Relaxed crystal structures

Ru2MnAl (Fm-3m), relaxed in r2SCAN:
{"group": "Fm-3m", "cell": {"a": 5.945}, "sites": [["Ru", "8c", 0.25, 0.25, 0.25], ["Mn", "4a", 0, 0, 0], ["Al", "4b", 0.5, 0.5, 0.5]]}

Fe2TcGa (I4/mmm), relaxed in r2SCAN:
{"group": "I4/mmm", "cell": {"a": 4.134, "c": 6.065}, "sites": [["Fe", "4d", 0, 0.5, 0.25], ["Tc", "2a", 0, 0, 0], ["Ga", "2b", 0, 0, 0.5]]}

Fe2MnGa (I4/mmm), relaxed in r2SCAN:
{"group": "I4/mmm", "cell": {"a": 3.641, "c": 7.925}, "sites": [["Fe", "4d", 0, 0.5, 0.25], ["Mn", "2a", 0, 0, 0], ["Ga", "2b", 0, 0, 0.5]]}

Fe2TcAl (Fm-3m), relaxed in r2SCAN:
{"group": "Fm-3m", "cell": {"a": 5.914}, "sites": [["Fe", "8c", 0.25, 0.25, 0.25], ["Tc", "4a", 0, 0, 0], ["Al", "4b", 0.5, 0.5, 0.5]]}

Fe2ReAl (Fm-3m), relaxed in r2SCAN:
{"group": "Fm-3m", "cell": {"a": 5.89}, "sites": [["Fe", "8c", 0.25, 0.25, 0.25], ["Re", "4a", 0, 0, 0], ["Al", "4b", 0.5, 0.5, 0.5]]}

Fe2MnGa (Immm), relaxed in r2SCAN:
{"group": "Immm", "cell": {"a": 3.186, "b": 3.972, "c": 8.089}, "sites": [["Fe", "4i", 0, 0, 0.2513], ["Mn", "2b", 0, 0.5, 0.5], ["Ga", "2d", 0.5, 0, 0.5]]}
